Relaxed structures from a DFT study of interstitial H in amorphous In-Ga-Zn oxide (In:Ga:Zn = 4:1:1)

They can include metastable forms and reference structures, such as a clean host or a free molecule. Learned potentials proposed many of the starting structures, and made any amorphous part.

A periodic cell (Ga12HIn48O102Zn12, charge -1), relaxed in r2SCAN:
175
Lattice="13.1745 0 0 0 13.1745 0 0 0 13.1745" pbc="T T T"
O 6.989 9.454 0.137
In 7.713 0.333 0.186
In 10.242 3.678 0.198
Zn 3.542 8.632 0.344
In 5.605 11.033 0.339
Ga 2.854 0.152 0.477
Ga 10.892 7.108 0.476
O 1.153 12.686 0.461
O 7.727 6.559 0.576
O 1.352 3.406 0.829
O 4.817 7.107 0.827
O 12.674 7.158 0.838
Ga 6.511 7.9 0.903
Ga 10.671 10.675 0.877
O 6.204 1.796 1.107
O 12.571 10.325 1.133
Zn 12.962 2.41 1.268
O 2.045 9.713 1.26
O 3.477 1.602 1.442
O 8.931 1.611 1.411
O 4.021 12.187 1.393
O 3.85 4.603 1.542
In 0.456 5.362 1.457
O 11.172 12.409 1.467
O 11.895 4.123 1.569
O 6.95 12.261 1.745
O 4.735 9.697 1.878
O 9.182 4.32 1.952
In 0.389 8.602 2.141
In 13.161 12.27 2.145
Zn 5.321 0.348 2.188
In 7.531 3.032 2.172
Ga 2.825 3.148 2.179
O 1.772 6.789 2.175
O 10.129 7.224 2.163
O 9.603 10.182 2.342
Ga 3.181 10.786 2.396
In 10.498 0.883 2.491
In 5.058 5.9 2.589
In 8.349 6.256 2.614
O 12.674 1.117 2.703
O 6.729 7.709 2.766
Zn 8.27 11.49 2.978
O 6.753 4.879 3.171
O 1.762 11.932 3.178
Ga 10.266 8.723 3.27
In 10.863 4.467 3.412
O 1.443 3.178 3.469
O 12.043 8.95 3.581
O 12.607 5.506 3.835
O 4.196 7.388 3.818
In 5.512 9.204 3.757
O 4.124 3.221 3.856
Ga 2.299 7.046 3.873
O 9.546 12.846 4.037
O 4.913 0.377 4.085
O 10.531 2.409 4.056
O 1.497 8.669 4.129
O 7.204 2.414 4.185
O 3.891 10.755 4.229
O 6.974 10.731 4.328
O 9.324 5.508 4.457
In 12.992 2.021 4.572
Ga 5.384 2.132 4.611
O 9.196 8.315 4.685
In 2.747 12.789 4.814
O 2.626 5.769 5.122
In 8.917 1.444 5.229
In 2.516 3.682 5.151
Zn 2.389 9.855 5.34
In 7.681 4.615 5.366
Zn 12.6 8.624 5.381
In 5.837 12.108 5.505
O 12.564 0.197 5.562
H 12.82 3.457 5.587
In 10.858 12.108 5.632
O 1.833 1.319 5.729
Zn 12.916 5.605 5.654
In 4.62 6.653 5.748
O 6.032 8.374 5.729
In 7.953 9.49 5.868
Zn 9.77 6.942 6.062
O 7.259 0.34 6.222
O 5.849 5.101 6.16
O 1.63 11.532 6.247
O 11.742 10.318 6.252
O 5.184 2.324 6.428
O 11.711 7.114 6.354
O 9.215 11.041 6.547
O 4.151 12.871 6.516
O 8.443 3.041 6.583
O 9.917 0.449 6.849
O 0.923 8.613 6.826
O 3.637 9.733 6.909
Ga 0.491 0.488 7.121
O 8.51 5.765 7.123
O 2.709 3.606 7.165
O 6.574 10.811 7.235
O 0.553 5.392 7.36
O 3.613 7.134 7.429
In 3.456 1.694 7.454
O 9.026 8.476 7.473
In 6.839 2.059 7.61
In 0.199 10.483 7.566
In 5.457 9.044 7.728
In 3.146 11.633 7.83
In 8.139 12.359 7.811
O 12.707 1.954 7.934
Ga 2.462 8.52 7.991
Zn 6.23 5.367 8.058
In 10.287 10.02 8.159
O 12.665 12.38 8.235
O 2.001 0.36 8.319
In 9.371 4.311 8.321
In 2.592 5.416 8.269
In 12.7 7.104 8.281
In 10.969 0.903 8.548
O 11.325 5.093 8.618
O 6.413 7.297 8.562
In 13.01 3.841 8.768
O 12.11 9.223 8.828
O 1.928 10.171 8.881
O 6.925 3.666 9.009
O 7.13 0.583 9.102
O 1.614 7.251 9.14
O 9.665 2.448 9.221
O 4.523 5.296 9.197
In 8.441 7.472 9.193
O 9.764 11.939 9.158
O 4.174 1.785 9.456
O 4.401 8.948 9.542
O 4.092 12.083 9.685
O 1.584 4.361 9.8
O 9.065 5.656 10.035
Zn 13.03 12.161 10.146
O 9.671 9.104 10.156
In 5.08 3.633 10.337
In 2.487 0.574 10.409
In 5.203 7.159 10.398
In 5.522 0.22 10.549
O 11.674 0.501 10.506
O 12.357 6.965 10.487
In 3.188 10.35 10.601
In 8.148 2.264 10.65
Zn 11.1 5.426 10.688
O 12.252 3.69 10.891
In 11.793 8.986 10.976
O 1.577 11.879 11.004
O 7.395 7.704 11.097
In 1.3 7.106 11.213
In 10.166 12.278 11.224
O 0.981 1.712 11.355
O 6.154 2.096 11.396
O 11.975 11.079 11.42
Ga 12.293 1.937 11.463
O 5.788 5.405 11.591
O 0.753 9.057 11.619
O 8.938 0.679 11.729
O 3.447 7.326 11.701
In 1.542 3.676 11.782
In 7.94 5.659 11.889
O 3.692 3.585 11.991
In 8.602 9.248 12.016
O 3.753 0.586 12.092
O 6.417 12.351 12.11
O 8.521 3.65 12.188
O 3.98 10.186 12.431
O 1.55 5.606 12.617
O 10.362 5.715 12.567
In 0.789 10.787 12.721
In 3.858 5.556 12.811
O 10.546 8.756 12.841
O 9.353 11.146 12.766
Zn 4.75 2.205 12.989
O 11.55 1.995 13.131

A periodic cell (Ga12HIn48O102Zn12, charge -1), relaxed in HSE06:
175
Lattice="13.1745 0 0 0 13.1745 0 0 0 13.1745" pbc="T T T"
O 6.996 9.449 0.126
In 7.708 0.306 0.202
In 10.275 3.741 0.176
Zn 3.56 8.639 0.346
In 5.611 11.022 0.33
Ga 2.867 0.148 0.457
O 7.738 6.554 0.543
Ga 10.889 7.123 0.473
O 1.174 12.668 0.456
O 1.343 3.427 0.808
O 4.837 7.098 0.817
O 12.668 7.187 0.833
Ga 6.529 7.893 0.894
Ga 10.684 10.705 0.898
O 6.211 1.781 1.101
O 12.58 10.345 1.144
Zn 12.94 2.457 1.294
In 0.468 5.388 1.34
O 2.048 9.701 1.277
O 3.47 1.615 1.402
O 4.023 12.184 1.379
O 8.899 1.528 1.464
O 3.818 4.633 1.534
O 11.193 12.424 1.506
O 11.909 4.184 1.573
O 6.947 12.227 1.739
O 9.194 4.28 1.929
O 4.748 9.7 1.867
Ga 2.822 3.153 2.146
O 10.09 7.24 2.139
In 0.007 12.301 2.135
Zn 5.336 0.325 2.187
In 7.548 2.993 2.181
O 1.716 6.783 2.193
In 0.383 8.608 2.154
O 9.62 10.189 2.351
Ga 3.183 10.789 2.386
In 10.49 0.872 2.536
In 5.066 5.893 2.57
In 8.344 6.211 2.571
O 12.67 1.138 2.716
O 6.745 7.7 2.751
Zn 8.272 11.483 2.994
O 6.747 4.854 3.097
O 1.768 11.955 3.173
Ga 10.255 8.713 3.268
In 10.843 4.428 3.427
O 1.485 3.145 3.468
O 12.034 8.91 3.577
In 5.523 9.196 3.738
O 4.154 3.21 3.837
O 4.206 7.376 3.795
Ga 2.301 7.037 3.866
O 10.454 2.402 4.05
O 12.524 5.441 3.954
O 4.94 0.365 4.087
O 9.555 12.832 4.077
O 7.207 2.419 4.197
O 1.484 8.641 4.167
O 3.88 10.728 4.204
O 6.963 10.729 4.342
O 9.28 5.502 4.418
In 13.091 1.985 4.579
Ga 5.393 2.121 4.614
O 9.216 8.347 4.715
In 2.749 12.759 4.825
In 2.569 3.704 5.114
O 2.661 5.767 5.101
In 8.912 1.44 5.25
Zn 2.413 9.839 5.336
In 7.69 4.608 5.371
Zn 12.573 8.635 5.397
In 5.855 12.118 5.518
O 12.57 0.192 5.585
H 12.804 3.358 5.617
O 1.841 1.282 5.73
Zn 12.827 5.599 5.745
In 4.625 6.671 5.735
O 6.023 8.39 5.718
In 10.863 12.12 5.666
In 7.955 9.506 5.877
O 5.858 5.125 6.126
Zn 9.752 6.959 6.083
O 7.271 0.333 6.237
O 1.644 11.495 6.244
O 11.756 10.338 6.26
O 5.186 2.291 6.434
O 11.688 7.153 6.421
O 4.15 12.844 6.5
O 8.424 3.033 6.592
O 9.222 11.044 6.575
O 9.921 0.452 6.876
O 0.9 8.594 6.902
O 3.644 9.725 6.919
Ga 0.477 0.497 7.145
O 2.719 3.612 7.12
O 8.514 5.748 7.105
O 6.582 10.808 7.237
In 3.445 1.703 7.446
O 0.532 5.414 7.415
O 3.593 7.117 7.402
O 8.995 8.496 7.499
In 6.836 2.055 7.622
In 0.207 10.494 7.572
In 5.467 9.053 7.719
In 3.144 11.632 7.822
In 8.144 12.361 7.825
O 12.706 1.953 7.973
Zn 6.215 5.372 8.036
Ga 2.495 8.525 8.018
In 10.275 10.023 8.177
O 12.681 12.381 8.25
O 2.012 0.362 8.311
In 9.336 4.307 8.335
In 2.588 5.403 8.257
In 12.768 7.191 8.28
In 10.959 0.939 8.565
O 11.285 5.011 8.628
O 6.402 7.308 8.558
In 13.003 3.848 8.784
O 12.102 9.283 8.851
O 1.946 10.182 8.889
O 6.897 3.674 8.99
O 7.106 0.568 9.092
O 9.609 2.435 9.224
O 4.513 5.299 9.188
O 1.663 7.246 9.167
In 8.419 7.498 9.211
O 9.746 11.927 9.178
O 4.161 1.789 9.444
O 4.382 8.94 9.518
O 4.106 12.091 9.665
O 1.617 4.288 9.759
O 9.038 5.683 10.023
O 9.663 9.107 10.167
Zn 13.023 12.167 10.159
In 5.069 3.634 10.313
In 2.486 0.575 10.397
O 12.37 6.992 10.436
In 5.186 7.157 10.376
In 5.523 0.226 10.544
O 11.656 0.521 10.515
In 3.222 10.383 10.589
In 8.15 2.258 10.688
Zn 11.109 5.449 10.65
O 12.293 3.699 10.907
In 11.78 8.998 10.98
O 1.587 11.879 11.005
O 7.381 7.722 11.093
In 1.31 7.142 11.213
In 10.162 12.282 11.224
O 0.99 1.704 11.36
O 6.149 2.109 11.369
O 11.972 11.093 11.433
Ga 12.306 1.946 11.473
O 5.783 5.415 11.564
O 0.712 9.053 11.648
O 8.912 0.658 11.741
In 1.557 3.671 11.749
O 3.455 7.321 11.707
In 7.917 5.662 11.861
O 3.701 3.6 11.981
In 8.613 9.248 12.023
O 3.753 0.584 12.067
O 6.394 12.363 12.117
O 8.552 3.675 12.169
O 3.993 10.181 12.414
O 10.404 5.733 12.543
O 1.543 5.607 12.564
In 0.775 10.789 12.716
In 3.878 5.557 12.794
O 10.546 8.75 12.819
O 9.38 11.144 12.769
Zn 4.758 2.196 12.975
O 11.546 2.047 13.13

A periodic cell (Ga12HIn48O102Zn12, charge -1), relaxed in r2SCAN:
175
Lattice="13.1745 0 0 0 13.1745 0 0 0 13.1745" pbc="T T T"
In 7.66 0.399 0.115
O 6.984 9.486 0.099
In 10.23 3.725 0.248
In 5.58 11.076 0.286
Zn 3.595 8.675 0.36
Ga 2.772 0.206 0.507
Ga 10.934 7.161 0.493
O 7.806 6.617 0.578
O 1.084 12.71 0.563
O 12.741 7.21 0.732
O 1.373 3.406 0.783
Ga 10.689 10.692 0.807
O 4.868 7.141 0.854
Ga 6.565 7.932 0.908
O 6.193 1.835 1.113
In 0.528 5.388 1.246
O 12.561 10.333 1.2
O 8.941 1.722 1.252
Zn 12.968 2.469 1.32
O 2.06 9.7 1.29
O 11.158 12.457 1.326
O 3.974 12.222 1.356
O 3.454 1.634 1.494
O 3.811 4.706 1.533
O 6.87 12.28 1.633
O 11.969 4.252 1.762
O 4.735 9.744 1.859
O 9.202 4.359 1.982
Zn 5.234 0.399 2.146
In 7.545 3.074 2.161
Ga 2.865 3.222 2.192
O 10.217 7.235 2.185
In 0.405 8.619 2.162
O 9.633 10.154 2.281
In 13.076 12.28 2.3
In 10.42 0.833 2.407
O 1.525 6.728 2.433
Ga 3.186 10.834 2.402
In 5.075 5.92 2.618
In 8.413 6.319 2.641
O 12.642 1.195 2.72
Zn 8.116 11.244 2.736
O 6.774 7.762 2.766
H 7.951 0.309 3.133
O 6.801 4.944 3.153
O 1.787 11.961 3.216
Ga 10.315 8.749 3.281
O 1.484 3.381 3.458
In 10.785 4.247 3.526
O 12.089 8.825 3.629
O 8.723 13.079 3.565
In 5.504 9.217 3.741
O 4.198 3.338 3.807
O 4.195 7.428 3.803
O 10.282 2.244 3.945
Ga 2.302 7.099 4.004
O 4.947 0.435 4.056
O 7.197 2.483 4.167
O 1.536 8.743 4.212
O 3.969 10.818 4.223
O 6.966 10.715 4.263
In 0.029 2.128 4.542
O 9.381 5.505 4.489
Ga 5.396 2.187 4.586
O 9.186 8.292 4.633
In 2.767 12.898 4.81
O 12.319 3.994 4.928
In 2.638 3.777 5.169
O 2.727 5.841 5.228
In 8.892 1.423 5.261
In 7.677 4.621 5.334
Zn 2.485 9.956 5.335
In 11.148 12.089 5.344
Zn 12.71 8.628 5.431
In 5.853 12.126 5.442
O 2.078 1.572 5.58
O 12.8 0.428 5.671
O 6.079 8.408 5.715
In 4.684 6.723 5.763
In 8.009 9.547 5.811
O 5.861 5.13 6.142
Zn 9.753 6.993 6.095
O 7.259 0.365 6.207
O 1.711 11.589 6.246
Zn 12.231 5.229 6.338
O 11.862 10.319 6.307
O 5.217 2.406 6.404
O 11.719 7.149 6.393
O 9.317 11.073 6.417
O 4.21 12.947 6.496
O 8.424 3.058 6.57
O 10.035 0.404 6.721
O 1.006 8.641 6.926
O 3.724 9.808 6.908
O 8.447 5.798 7.145
O 2.725 3.695 7.212
O 6.642 10.853 7.176
Ga 0.481 0.592 7.297
In 3.5 1.79 7.433
O 9.089 8.522 7.431
O 3.721 7.207 7.47
In 6.841 2.071 7.615
O 0.611 5.505 7.556
In 0.3 10.572 7.595
In 5.548 9.102 7.716
In 8.232 12.369 7.714
In 3.233 11.709 7.809
Zn 6.335 5.442 8.019
O 12.733 2.028 8.058
O 11.319 4.786 8.057
Ga 2.619 8.612 8.05
In 10.384 10.082 8.053
O 2.063 0.451 8.292
In 9.348 4.268 8.263
In 2.656 5.493 8.311
In 12.928 7.334 8.257
O 12.716 12.428 8.313
In 10.96 0.906 8.506
O 6.488 7.376 8.57
In 13.075 3.917 8.866
O 12.189 9.329 8.867
O 2.004 10.274 8.881
O 7.159 0.566 9.046
O 6.982 3.7 9.01
O 9.828 11.982 9.105
O 9.62 2.397 9.164
O 4.612 5.353 9.193
O 1.775 7.368 9.221
In 8.541 7.504 9.156
O 4.231 1.844 9.445
O 4.427 9.024 9.518
O 4.078 12.164 9.702
O 1.664 4.441 9.893
O 9.253 5.693 9.991
O 9.72 9.145 10.123
Zn 13.021 12.23 10.233
In 5.165 3.683 10.323
In 2.505 0.611 10.404
O 12.396 6.97 10.401
In 5.244 7.214 10.36
In 5.571 0.27 10.47
O 11.654 0.565 10.52
In 8.19 2.305 10.646
In 3.187 10.422 10.613
O 12.129 3.79 10.803
Zn 11.116 5.514 10.759
In 11.81 9.024 10.964
O 7.482 7.704 11.067
O 1.58 11.94 11.063
In 1.355 7.166 11.241
In 10.162 12.302 11.196
O 0.955 1.799 11.262
Ga 12.269 2.044 11.412
O 6.201 2.11 11.394
O 11.973 11.117 11.486
O 5.866 5.462 11.579
O 0.755 9.105 11.635
O 8.932 0.692 11.697
O 3.523 7.378 11.713
In 1.702 3.663 11.807
In 8.018 5.724 11.874
O 3.808 3.633 12.007
In 8.62 9.277 11.979
O 6.385 12.389 12.046
O 3.685 0.675 12.131
O 8.562 3.723 12.149
O 3.963 10.22 12.428
O 1.652 5.643 12.604
O 10.4 5.747 12.62
O 9.331 11.157 12.725
In 3.991 5.612 12.787
O 10.568 8.786 12.824
In 0.767 10.831 12.784
Zn 4.771 2.196 12.972
O 11.612 2.178 13.113

A periodic cell (Ga12HIn48O102Zn12, charge -1), relaxed in HSE06:
175
Lattice="13.1745 0 0 0 13.1745 0 0 0 13.1745" pbc="T T T"
In 7.659 0.376 0.131
O 6.997 9.478 0.091
In 10.251 3.769 0.236
In 5.587 11.063 0.279
Zn 3.606 8.683 0.371
Ga 2.784 0.202 0.491
Ga 10.934 7.177 0.501
O 7.785 6.587 0.563
O 1.102 12.693 0.561
O 1.369 3.434 0.777
O 4.88 7.139 0.842
O 12.729 7.219 0.776
Ga 10.701 10.723 0.834
Ga 6.577 7.928 0.902
O 6.203 1.825 1.104
In 0.534 5.407 1.235
O 12.57 10.353 1.216
O 8.929 1.651 1.291
Zn 12.955 2.505 1.332
O 2.062 9.701 1.302
O 3.976 12.216 1.343
O 11.18 12.481 1.34
O 3.453 1.643 1.462
O 3.823 4.716 1.521
O 6.87 12.252 1.624
O 11.974 4.288 1.776
O 4.75 9.744 1.852
O 9.21 4.318 1.966
Zn 5.241 0.383 2.138
In 7.567 3.03 2.174
Ga 2.877 3.228 2.171
O 10.163 7.263 2.166
In 0.407 8.627 2.178
O 9.646 10.173 2.297
In 13.093 12.315 2.295
O 1.548 6.74 2.402
Ga 3.188 10.837 2.4
In 10.415 0.803 2.464
In 5.099 5.919 2.595
In 8.409 6.271 2.603
O 12.654 1.222 2.736
O 6.786 7.75 2.755
Zn 8.113 11.25 2.766
O 6.805 4.922 3.118
H 7.946 0.319 3.157
O 1.794 11.985 3.215
Ga 10.301 8.748 3.285
O 1.52 3.393 3.454
In 10.788 4.22 3.53
O 12.078 8.792 3.624
O 8.698 13.073 3.597
In 5.508 9.206 3.732
O 4.234 3.318 3.782
O 4.22 7.408 3.792
O 10.235 2.246 3.945
Ga 2.322 7.09 3.974
O 4.985 0.413 4.054
O 7.204 2.481 4.176
O 1.531 8.712 4.223
O 3.949 10.774 4.201
O 6.951 10.704 4.284
In 0.101 2.137 4.543
O 9.371 5.485 4.45
Ga 5.409 2.165 4.587
O 9.203 8.321 4.669
In 2.762 12.88 4.824
O 12.322 3.969 4.92
In 2.706 3.778 5.139
O 2.746 5.835 5.195
In 8.899 1.416 5.291
In 7.686 4.615 5.33
Zn 2.486 9.936 5.338
In 11.194 12.109 5.311
Zn 12.686 8.633 5.439
O 2.168 1.59 5.521
In 5.873 12.132 5.456
O 12.858 0.48 5.71
O 6.067 8.413 5.719
In 4.677 6.729 5.762
In 8.007 9.553 5.832
O 5.874 5.151 6.114
Zn 9.748 7.006 6.112
O 7.271 0.358 6.223
O 1.716 11.566 6.248
Zn 12.236 5.215 6.334
O 11.868 10.339 6.317
O 5.224 2.374 6.405
O 11.721 7.14 6.408
O 9.306 11.067 6.454
O 4.207 12.913 6.48
O 8.408 3.054 6.574
O 10.045 0.406 6.742
O 1 8.645 6.95
O 3.721 9.797 6.924
O 8.453 5.781 7.114
O 2.746 3.705 7.176
O 6.638 10.844 7.186
Ga 0.44 0.592 7.367
In 3.491 1.796 7.415
O 3.692 7.188 7.457
O 9.083 8.526 7.461
In 6.843 2.069 7.625
O 0.592 5.503 7.58
In 0.302 10.567 7.605
In 5.545 9.102 7.714
In 8.231 12.364 7.725
In 3.224 11.702 7.8
O 11.3 4.73 8.023
Zn 6.33 5.443 8.003
In 10.386 10.095 8.047
O 12.705 2.009 8.146
Ga 2.622 8.606 8.065
O 2.063 0.463 8.28
In 9.331 4.273 8.26
In 2.636 5.475 8.306
In 12.933 7.344 8.256
O 12.724 12.404 8.344
In 10.915 0.922 8.536
O 6.485 7.38 8.579
In 13.048 3.922 8.875
O 12.175 9.337 8.867
O 2.014 10.274 8.893
O 7.131 0.549 9.031
O 6.95 3.707 8.992
O 9.818 11.993 9.122
O 9.563 2.403 9.168
O 4.59 5.353 9.185
O 1.773 7.357 9.229
In 8.531 7.535 9.184
O 4.212 1.845 9.432
O 4.422 9.015 9.51
O 4.082 12.175 9.681
O 1.662 4.383 9.866
O 9.241 5.711 9.975
O 9.715 9.167 10.136
In 5.145 3.685 10.299
In 5.213 7.197 10.335
Zn 13.013 12.239 10.26
In 2.499 0.622 10.393
O 12.387 6.987 10.379
In 5.567 0.279 10.464
O 11.631 0.578 10.539
In 3.22 10.453 10.602
In 8.184 2.312 10.68
O 12.101 3.797 10.788
Zn 11.106 5.536 10.758
In 11.798 9.036 10.958
O 7.501 7.711 11.078
O 1.591 11.944 11.067
In 1.354 7.19 11.239
In 10.155 12.306 11.203
O 0.954 1.809 11.268
O 6.189 2.129 11.362
Ga 12.271 2.061 11.409
O 11.968 11.123 11.495
O 5.857 5.476 11.55
O 8.897 0.674 11.695
O 3.517 7.361 11.708
O 0.712 9.096 11.665
In 1.712 3.67 11.8
In 7.994 5.726 11.854
O 3.81 3.651 11.997
In 8.64 9.277 11.993
O 3.676 0.682 12.11
O 8.584 3.745 12.14
O 6.353 12.411 12.057
O 3.984 10.205 12.408
O 1.621 5.648 12.571
O 10.419 5.764 12.623
O 9.355 11.156 12.733
In 3.997 5.617 12.78
O 10.575 8.783 12.812
In 0.753 10.829 12.784
Zn 4.775 2.195 12.96
O 11.614 2.23 13.104
